Relaxed surfaces of Rh3Zn4 (R-3)

Miller indices refer to the conventional cell with roughly a = 11.3 Å, c = 5.2 Å. A slab's termination, or an adsorbate's site, needn't be the most stable one. Unless it was free, the lattice is the bulk crystal's, which may come from another functional.

A (3-2-12) slab (30 Rh and 40 Zn atoms), relaxed in r2SCAN:
70
Lattice="7.3232 0 0 2.4247 12.0884 0 0 0 22.9633" pbc="T T F"
Zn 2.553 1.851 7.045
Zn 9.666 12.049 7.028
Zn 4.97 3.323 7.205
Zn 2.272 6.95 7.218
Zn 4.83 8.824 7.239
Rh 4.879 0.807 7.314
Zn 7.488 5.106 7.25
Rh 7.135 7.686 7.328
Rh 2.352 9.516 7.28
Zn 7.213 10.333 7.251
Rh 7.452 2.473 7.444
Rh 2.648 4.419 7.358
Zn 4.841 6.039 7.354
Rh 4.763 11.425 7.439
Rh 6.079 4.364 9.25
Zn 1.2 0.856 9.299
Rh 3.556 2.536 9.346
Rh 3.654 7.692 9.259
Zn 8.521 8.667 9.304
Rh 8.637 11.282 9.349
Zn 6 1.748 9.384
Zn 1.238 3.566 9.404
Zn 6.071 6.913 9.421
Rh 6.099 9.467 9.43
Zn 3.63 10.259 9.365
Zn 6.182 12.067 9.413
Zn 3.618 5.147 9.522
Rh 8.489 6.128 9.469
Rh 7.331 2.506 11.406
Zn 4.904 3.477 11.393
Rh 4.819 11.262 11.383
Zn 2.425 1.717 11.482
Zn 7.297 5.064 11.493
Rh 4.957 6.076 11.506
Zn 2.522 6.884 11.506
Zn 7.299 7.761 11.482
Zn 4.752 8.638 11.457
Rh 2.317 9.446 11.457
Zn 7.3 10.458 11.47
Rh 4.841 0.928 11.557
Rh 2.456 4.261 11.58
Zn 9.694 12.045 11.571
Zn 3.656 10.375 13.442
Rh 8.499 6.056 13.534
Zn 8.526 8.609 13.542
Rh 6.108 9.395 13.494
Rh 1.294 0.898 13.618
Zn 6.173 1.686 13.58
Zn 1.092 3.456 13.551
Rh 5.961 4.24 13.615
Zn 3.644 5.263 13.599
Zn 6.036 11.956 13.559
Zn 3.649 2.578 13.665
Zn 6.076 6.855 13.66
Rh 3.621 7.831 13.705
Rh 8.518 11.159 13.714
Rh 4.721 0.961 15.519
Rh 2.511 4.097 15.524
Rh 7.294 2.627 15.65
Rh 7.462 7.836 15.635
Zn 2.434 9.483 15.609
Rh 4.626 11.104 15.606
Zn 7.384 5.189 15.712
Rh 4.923 6.006 15.683
Zn 2.444 6.698 15.724
Zn 5.002 8.573 15.746
Zn 7.11 10.417 15.713
Zn 7.202 0.111 15.758
Zn 2.297 1.583 15.918
Zn 4.932 3.473 15.935

A (14-50) slab (30 Rh and 40 Zn atoms), relaxed in r2SCAN:
70
Lattice="5.1609 0 0 1.7203 17.1038 0 0 0 22.97" pbc="T T F"
Zn 3.194 12.103 7.039
Zn 5.339 14.76 7.063
Zn 3.592 4.793 7.202
Zn 5.155 7.344 7.185
Zn 1.524 9.888 7.222
Rh 2.657 0.017 7.285
Rh 4.371 2.39 7.324
Zn 1.776 2.484 7.265
Rh 1.045 5.035 7.328
Rh 4.094 9.654 7.336
Zn 1.815 17.045 7.25
Zn 2.579 7.354 7.404
Rh 5.731 12.29 7.415
Rh 2.782 14.577 7.391
Zn 3.411 1.198 9.335
Zn 5.24 3.736 9.304
Rh 4.245 6.147 9.278
Rh 0.921 8.483 9.301
Rh 2.582 11.081 9.32
Zn 4.264 13.425 9.318
Zn 1.69 13.454 9.342
Rh 5.987 15.83 9.344
Rh 0.803 1.287 9.43
Rh 2.679 3.642 9.437
Zn 5.133 10.865 9.388
Zn 3.429 15.983 9.37
Zn 1.695 6.055 9.509
Zn 3.476 8.608 9.523
Zn 5.101 7.287 11.434
Zn 1.774 9.838 11.419
Rh 5.939 12.242 11.371
Rh 2.663 14.601 11.399
Rh 2.656 0.072 11.458
Zn 1.72 2.443 11.485
Zn 4.301 2.443 11.485
Rh 0.785 4.814 11.512
Zn 3.394 4.982 11.498
Zn 5.221 14.703 11.536
Zn 1.767 17.009 11.472
Rh 2.498 7.389 11.571
Rh 4.383 9.748 11.599
Zn 3.387 12.153 11.551
Zn 1.685 13.382 13.447
Rh 0.762 1.245 13.533
Rh 2.638 3.599 13.54
Zn 3.466 15.936 13.461
Zn 5.191 3.689 13.635
Zn 1.732 6.007 13.6
Rh 4.335 6.16 13.626
Zn 3.471 8.537 13.628
Rh 2.579 10.909 13.65
Zn 5.189 11.126 13.582
Zn 3.362 1.151 13.666
Zn 0.897 8.565 13.652
Rh 4.24 13.508 13.669
Rh 6.077 15.844 13.692
Rh 4.231 2.497 15.646
Rh 2.379 7.413 15.579
Rh 4.591 9.701 15.555
Rh 6.228 12.336 15.634
Zn 2.582 14.637 15.566
Rh 4.116 16.956 15.642
Zn 1.665 2.403 15.705
Rh 0.784 4.87 15.685
Zn 3.346 4.946 15.72
Zn 3.636 12.103 15.748
Zn 5.009 0.094 15.768
Zn 5.167 14.647 15.785
Zn 4.983 7.231 15.907
Zn 1.967 9.887 15.931

A (10-10) slab (48 Rh and 64 Zn atoms), relaxed in r2SCAN with the first 40 atoms held:
112
Lattice="10.3219 0 0 0 11.1971 0 0 0 27.2693" pbc="T T F"
Rh 2.506 10.438 11.393
Rh 7.667 10.438 11.393
Zn 1.768 1.665 11.724
Zn 6.929 1.665 11.724
Rh 4.376 1.562 11.857
Rh 9.537 1.562 11.857
Rh 0.785 4.037 12.18
Rh 5.946 4.037 12.18
Zn 3.393 3.933 12.313
Zn 8.554 3.933 12.313
Rh 2.655 6.357 12.644
Rh 7.816 6.357 12.644
Zn 0.048 6.42 12.8
Zn 5.209 6.42 12.8
Zn 1.768 8.71 13.148
Zn 6.929 8.71 13.148
Rh 4.376 8.876 13.171
Rh 9.537 8.876 13.171
Zn 0.86 0 13.635
Zn 3.441 0 13.635
Zn 6.021 0 13.635
Zn 8.602 0 13.635
Rh 2.506 2.321 14.098
Rh 7.667 2.321 14.098
Zn 5.113 2.487 14.122
Zn 10.274 2.487 14.122
Zn 1.673 4.777 14.469
Zn 6.834 4.777 14.469
Rh 4.226 4.84 14.625
Rh 9.387 4.84 14.625
Zn 3.488 7.264 14.956
Zn 8.649 7.264 14.956
Rh 0.935 7.16 15.089
Rh 6.096 7.16 15.089
Rh 2.506 9.635 15.413
Rh 7.667 9.635 15.413
Zn 5.113 9.532 15.545
Zn 10.274 9.532 15.545
Rh 4.376 0.759 15.876
Rh 9.537 0.759 15.876
Zn 4.987 0.079 7.335
Zn 10.147 0.082 7.335
Rh 4.279 2.441 7.745
Rh 9.442 2.443 7.744
Zn 1.685 2.472 7.696
Zn 6.846 2.473 7.698
Zn 3.243 4.794 7.905
Zn 8.403 4.794 7.904
Rh 0.644 4.843 8.277
Rh 5.805 4.845 8.275
Zn 0.186 7.305 8.372
Zn 5.347 7.307 8.369
Rh 2.781 7.129 8.709
Rh 7.941 7.129 8.71
Zn 1.745 9.548 8.975
Rh 4.323 9.55 8.994
Zn 6.905 9.548 8.977
Rh 9.483 9.55 8.993
Rh 6.093 0.749 9.448
Rh 0.933 0.75 9.449
Zn 3.461 0.777 9.495
Zn 8.622 0.777 9.495
Rh 2.65 3.296 9.938
Rh 7.81 3.295 9.939
Zn 0.041 3.1 9.979
Zn 5.203 3.1 9.978
Zn 1.719 5.606 10.411
Zn 4.298 5.616 10.362
Zn 6.88 5.604 10.41
Zn 9.458 5.616 10.362
Rh 0.817 7.931 10.834
Rh 5.978 7.929 10.835
Zn 3.418 8.087 10.926
Zn 8.58 8.088 10.928
Zn 5.118 10.373 11.249
Zn 10.278 10.373 11.247
Zn 6.915 0.802 16.027
Zn 1.771 0.841 16.057
Zn 8.636 3.113 16.347
Zn 3.468 3.097 16.381
Rh 0.92 3.267 16.446
Rh 6.078 3.257 16.422
Zn 5.181 5.582 16.849
Zn 0.014 5.605 16.857
Zn 2.601 5.582 16.912
Zn 7.764 5.604 16.899
Rh 4.226 7.874 17.332
Rh 9.386 7.915 17.33
Zn 1.679 8.107 17.32
Zn 6.816 8.152 17.294
Zn 3.358 10.353 17.605
Rh 0.725 10.445 17.82
Zn 8.53 10.437 17.802
Rh 5.934 10.512 17.956
Rh 7.749 1.657 18.223
Zn 0.008 1.658 18.29
Zn 5.187 1.751 18.318
Rh 2.633 1.577 18.383
Rh 4.123 4.122 18.585
Rh 9.301 4.078 18.561
Zn 1.584 3.863 18.905
Zn 6.736 3.907 18.866
Rh 1.107 6.341 18.99
Rh 6.259 6.362 18.98
Zn 8.83 6.399 19.369
Zn 3.636 6.454 19.4
Rh 7.821 8.718 19.506
Zn 0.099 8.691 19.582
Zn 5.261 8.653 19.602
Rh 2.697 8.892 19.568
Zn 4.212 11.06 19.796
Zn 1.633 11.137 19.987

A (02-21) slab (18 Rh and 24 Zn atoms), relaxed in r2SCAN with the first 16 atoms held:
42
Lattice="7.3232 0 0 -1.2369 7.218 0 0 0 24.6745" pbc="T T F"
Zn 5.993 2.28 10.437
Zn 1.212 1.438 10.704
Zn 3.755 0.595 10.97
Rh 4.956 7.055 11.211
Zn -0.021 6.076 11.475
Rh 2.455 5.334 11.815
Zn 4.897 4.533 11.869
Rh 0.007 3.608 12.168
Zn 2.425 2.876 12.471
Rh 4.843 2.143 12.773
Rh 2.395 0.417 13.126
Zn -0.048 1.218 13.073
Zn 3.634 6.893 13.466
Rh 5.98 5.914 13.73
Zn 1.094 5.156 13.971
Zn 3.637 4.313 14.237
Zn 2.465 6.499 7.146
Zn 0.141 4.825 7.569
Rh 2.52 4.115 7.8
Zn 4.958 3.247 7.931
Zn 2.518 1.649 8.183
Rh 0.094 2.404 8.407
Rh 4.863 0.837 8.681
Zn 5.969 7.126 8.73
Rh 1.059 6.592 9.212
Zn 3.629 5.613 9.489
Rh 6.051 4.76 9.618
Zn 1.22 4.059 9.973
Rh 3.551 3.045 10.193
Zn 6.177 3.461 14.469
Rh 1.297 2.695 14.727
Zn 3.638 1.688 14.96
Rh 6.151 0.977 15.325
Zn 1.244 0.132 15.492
Rh 2.496 6.398 15.715
Rh -0.029 4.907 16.2
Zn 4.921 5.821 16.179
Rh 4.755 3.32 16.531
Zn 2.331 4.133 16.724
Zn -0.096 2.517 16.986
Rh 2.334 1.69 17.118
Zn 4.701 0.876 17.337

A (11-20) slab (24 Rh and 32 Zn atoms), relaxed in r2SCAN with the first 20 atoms held:
56
Lattice="6.6896 0 0 -2.6544 9.9748 0 0 0 25.5371" pbc="T T F"
Zn 1.265 0.386 11.103
Zn -0.062 5.373 11.103
Rh 0.723 2.94 11.207
Rh -0.605 7.927 11.207
Zn 5.428 1.494 11.947
Zn 4.101 6.481 11.947
Rh 4.607 3.974 12.01
Rh 3.28 8.961 12.01
Zn 3.345 0 12.769
Zn 2.681 2.494 12.769
Zn 2.018 4.987 12.769
Zn 1.354 7.481 12.769
Rh 0.755 1.014 13.527
Rh -0.572 6.001 13.527
Zn -0.066 3.494 13.59
Zn -1.393 8.481 13.59
Rh 4.64 2.047 14.33
Rh 3.313 7.035 14.33
Zn 4.097 4.601 14.434
Zn 2.77 9.589 14.434
Zn -0.012 0.098 7.284
Zn 4.647 7.557 7.496
Zn 3.955 1.011 7.986
Zn 2.619 5.998 7.97
Rh 2.191 8.522 7.989
Rh 3.32 3.53 8.085
Zn 0.16 7.071 8.713
Rh -0.673 9.518 8.695
Zn 1.37 2.058 8.763
Rh 0.736 4.573 8.834
Rh 4.723 5.77 9.398
Rh 5.978 0.814 9.534
Zn 5.353 3.259 9.56
Zn 3.996 8.258 9.76
Zn 1.376 9.23 10.29
Rh 3.362 1.72 10.44
Zn 2.751 4.268 10.356
Rh 2.032 6.708 10.45
Rh 2.009 3.231 15.106
Rh 0.68 8.216 15.105
Zn 2.66 0.704 15.161
Zn 1.33 5.692 15.162
Zn -0.016 1.757 15.96
Rh -0.63 4.217 16.006
Zn -1.341 6.744 15.958
Rh -1.956 9.205 16.005
Rh 4.657 0.335 16.763
Zn 4.032 2.861 16.797
Rh 3.328 5.325 16.76
Zn 2.706 7.85 16.796
Rh 2.031 1.375 17.451
Rh 0.706 6.365 17.454
Zn 1.375 3.864 17.557
Zn 0.051 8.857 17.56
Zn -0.017 0.162 18.204
Zn -1.342 5.149 18.199

A (3-1-21) slab (48 Rh and 64 Zn atoms), relaxed in r2SCAN:
112
Lattice="9.4416 0 0 1.9187 13.2409 0 0 0 26.2929" pbc="T T F"
Zn 7.643 12.473 7.134
Zn 9.593 2.828 7.569
Zn 10.59 9.438 7.56
Zn 3.852 6.235 7.712
Zn 4.799 12.903 7.688
Rh 1.962 4.616 7.954
Rh 2.927 11.259 7.969
Rh 4.748 1.291 8.126
Rh 5.693 7.898 8.14
Zn 6.591 3.135 8.273
Zn 7.545 9.754 8.26
Rh 9.474 11.483 8.439
Zn 9.32 0.16 8.48
Rh 8.497 4.861 8.513
Zn 10.27 6.751 8.497
Rh 1.916 1.657 8.917
Rh 2.875 8.233 8.924
Zn 3.888 3.466 9.012
Zn 4.804 10.029 9.026
Rh 5.636 5.298 9.276
Rh 6.505 11.876 9.29
Zn 6.618 0.382 9.529
Zn 7.579 7.023 9.518
Rh 8.438 2.152 9.711
Rh 9.398 8.762 9.692
Zn 0.875 3.845 10.031
Zn 1.84 10.449 10.033
Zn 3.745 12.348 10.15
Zn 2.78 5.726 10.15
Zn 3.839 0.858 10.425
Zn 4.811 7.476 10.425
Rh 5.723 2.607 10.684
Rh 6.695 9.246 10.686
Zn 8.541 11.001 10.726
Zn 7.569 4.366 10.77
Rh 9.548 6.09 10.969
Rh 10.523 12.712 10.953
Zn 0.907 1.33 11.256
Zn 1.855 7.946 11.264
Rh 2.868 3.072 11.376
Rh 3.813 9.679 11.396
Zn 4.74 4.766 11.595
Zn 5.687 11.377 11.619
Rh 6.639 6.432 11.909
Rh 7.591 13.04 11.906
Zn 7.59 1.543 12.072
Zn 8.55 8.17 12.071
Rh 9.327 3.415 12.364
Rh 10.274 10.04 12.359
Rh 2.745 0.223 12.635
Zn 1.847 5.111 12.589
Rh 3.716 6.852 12.635
Zn 2.791 11.728 12.597
Zn 4.626 1.945 12.93
Zn 5.594 8.576 12.928
Zn 7.574 10.417 13.134
Zn 6.588 3.786 13.159
Zn 8.569 5.627 13.365
Zn 9.536 12.258 13.362
Rh 9.499 0.739 13.658
Zn 1.93 2.475 13.696
Rh 10.447 7.351 13.657
Zn 2.874 9.092 13.704
Rh 3.888 4.163 13.934
Rh 4.835 10.788 13.929
Zn 5.612 6.034 14.222
Zn 6.572 12.66 14.221
Rh 6.571 1.163 14.387
Rh 7.523 7.771 14.383
Zn 8.476 2.826 14.674
Zn 9.423 9.437 14.698
Rh 0.907 4.524 14.897
Rh 1.853 11.131 14.917
Zn 2.866 6.257 15.029
Zn 3.814 12.873 15.037
Rh 3.64 1.491 15.34
Rh 4.614 8.113 15.324
Zn 6.593 9.837 15.523
Zn 5.621 3.202 15.567
Rh 7.468 4.957 15.607
Rh 8.439 11.596 15.609
Zn 8.404 0.105 15.868
Zn 9.351 6.727 15.868
Zn 0.976 1.855 16.143
Zn 1.941 8.477 16.143
Zn 2.881 3.754 16.26
Zn 3.846 10.358 16.262
Rh 4.765 5.441 16.601
Rh 5.724 12.051 16.582
Zn 5.625 0.58 16.763
Zn 6.583 7.18 16.775
Rh 7.658 2.327 17.003
Rh 8.527 8.905 17.017
Zn 9.359 4.174 17.267
Zn 10.275 10.737 17.281
Rh 1.846 5.97 17.369
Rh 2.805 12.546 17.376
Zn 2.924 0.802 17.813
Zn 3.893 7.452 17.796
Rh 5.666 9.342 17.78
Rh 4.688 2.72 17.854
Zn 6.617 4.449 18.033
Zn 7.571 11.068 18.02
Rh 8.47 6.305 18.153
Rh 9.414 12.912 18.167
Rh 1.794 2.944 18.324
Rh 2.758 9.587 18.339
Zn 9.363 1.3 18.605
Zn 10.311 7.968 18.581
Zn 3.573 4.765 18.733
Zn 4.569 11.375 18.724
Zn 6.52 1.73 19.159
